Relaxed crystal structures

MgVO3 (Cmcm), relaxed in r2SCAN+rVV10:
{"group": "Cmcm", "cell": {"a": 5.237, "b": 10.089, "c": 5.213}, "sites": [["V", "4c", 0, 0.0706, 0.25], ["Mg", "4c", 0, 0.4254, 0.25], ["O", "4c", 0, 0.2339, 0.25], ["O", "8e", 0.2377, 0, 0]]}

NaVSi2O6 (C2/c), relaxed in r2SCAN+rVV10:
{"group": "C2/c", "cell": {"a": 9.624, "b": 8.668, "c": 5.273, "beta": 106.37}, "sites": [["Na", "4e", 0, 0.3031, 0.25], ["V", "4e", 0, 0.9077, 0.25], ["Si", "8f", 0.2921, 0.0919, 0.241], ["O", "8f", 0.1163, 0.0825, 0.1477], ["O", "8f", 0.3629, 0.2589, 0.3121], ["O", "8f", 0.3533, 0.0123, 0.0114]]}

VSi2O2N2 (P-3m1), relaxed in r2SCAN+rVV10:
{"group": "P-3m1", "cell": {"a": 2.915, "c": 9.634}, "sites": [["V", "1a", 0, 0, 0], ["O", "2d", "1/3", "2/3", 0.129], ["Si", "2d", "1/3", "2/3", 0.2999], ["N", "2d", "2/3", "1/3", 0.3492]]}

KTi2VO6 (Cmcm), relaxed in r2SCAN+rVV10:
{"group": "Cmcm", "cell": {"a": 3.784, "b": 15.617, "c": 8.854}, "sites": [["K", "4c", 0, 0.9835, 0.25], ["V", "4c", 0, 0.3062, 0.25], ["Ti", "8f", 0, 0.321, 0.5775], ["O", "8f", 0, 0.3903, 0.4174], ["O", "4c", 0, 0.3903, 0.75], ["O", "8f", 0, 0.2151, 0.4223], ["O", "4c", 0, 0.2219, 0.75]]}

NaV2O4 (P2/c), relaxed in r2SCAN+rVV10:
{"group": "P2/c", "cell": {"a": 5.748, "b": 5.966, "c": 4.898, "beta": 105.16}, "sites": [["Na", "2f", 0.5, 0.1741, 0.25], ["V", "2e", 0, 0.3777, 0.25], ["V", "2e", 0, 0.8743, 0.25], ["O", "4g", 0.8175, 0.3732, 0.5243], ["O", "4g", 0.8107, 0.8783, 0.5231]]}

NaTiVO5 (Pmn21), relaxed in r2SCAN+rVV10:
{"group": "Pmn2_1", "cell": {"a": 3.628, "b": 4.627, "c": 11.443}, "sites": [["Na", "2a", 0, 0.1379, 0.75], ["V", "2a", 0, 0.3902, 0.4111], ["Ti", "2a", 0, 0.3821, 0.106], ["O", "2a", 0, 0.5137, 0.2671], ["O", "2a", 0, 0.4938, 0.5773], ["O", "2a", 0, 0.4995, 0.9329], ["O", "2a", 0, 0.0459, 0.3993], ["O", "2a", 0, 0.0235, 0.1267]]}

NaTi2VO6 (Cmcm), relaxed in r2SCAN+rVV10:
{"group": "Cmcm", "cell": {"a": 3.747, "b": 14.445, "c": 8.84}, "sites": [["Na", "4c", 0, 0.9812, 0.25], ["V", "4c", 0, 0.3074, 0.25], ["Ti", "8f", 0, 0.3293, 0.576], ["O", "8f", 0, 0.401, 0.4117], ["O", "4c", 0, 0.4044, 0.75], ["O", "8f", 0, 0.2106, 0.4245], ["O", "4c", 0, 0.2228, 0.75]]}

NaTi2VO6 (P21/m), relaxed in r2SCAN+rVV10:
{"group": "P2_1/m", "cell": {"a": 8.805, "b": 3.786, "c": 7.741, "beta": 106.14}, "sites": [["Na", "2e", 0.7831, 0.75, 0.4457], ["V", "2e", 0.7829, 0.25, 0.1179], ["Ti", "2e", 0.113, 0.25, 0.1451], ["Ti", "2e", 0.4574, 0.25, 0.1519], ["O", "2e", -0.011, 0.25, 0.2965], ["O", "2e", 0.6547, 0.25, 0.2955], ["O", "2e", 0.3171, 0.25, 0.2935], ["O", "2e", 0.9066, 0.25, 0.9265], ["O", "2e", 0.5617, 0.25, 0.9279], ["O", "2e", 0.2363, 0.25, 0.9386]]}

KTi2VO6 (C2/m), relaxed in r2SCAN+rVV10:
{"group": "C2/m", "cell": {"a": 17.066, "b": 3.782, "c": 8.86, "beta": 114.2}, "sites": [["K", "4i", 0.988, 0, 0.2616], ["V", "4i", 0.3078, 0, 0.1334], ["Ti", "4i", 0.3166, 0, 0.4633], ["Ti", "4i", 0.3247, 0, 0.8153], ["O", "4i", 0.3896, 0, 0.361], ["O", "4i", 0.3933, 0, 0.028], ["O", "4i", 0.3891, 0, 0.6877], ["O", "4i", 0.2129, 0, 0.226], ["O", "4i", 0.2222, 0, 0.8881], ["O", "4i", 0.2161, 0, 0.5571]]}

KTi2VO6 (P-1), relaxed in r2SCAN+rVV10:
{"group": "P-1", "cell": {"a": 4.794, "b": 8.847, "c": 8.143, "alpha": 78.32, "beta": 72.14, "gamma": 52.11}, "sites": [["K", "2i", -0.0111, 0.7946, 0.4993], ["V", "2i", 0.6919, 0.9939, 0.1184], ["Ti", "2i", 0.6708, 0.3257, 0.142], ["Ti", "2i", 0.6921, 0.6658, 0.1379], ["O", "2i", 0.6278, 0.1586, 0.2871], ["O", "2i", 0.6072, 0.4976, 0.2769], ["O", "2i", 0.5931, 0.8317, 0.2829], ["O", "2i", 0.7734, 0.173, 0.9377], ["O", "2i", 0.7866, 0.5019, 0.9277], ["O", "2i", 0.7911, 0.8261, 0.933]]}
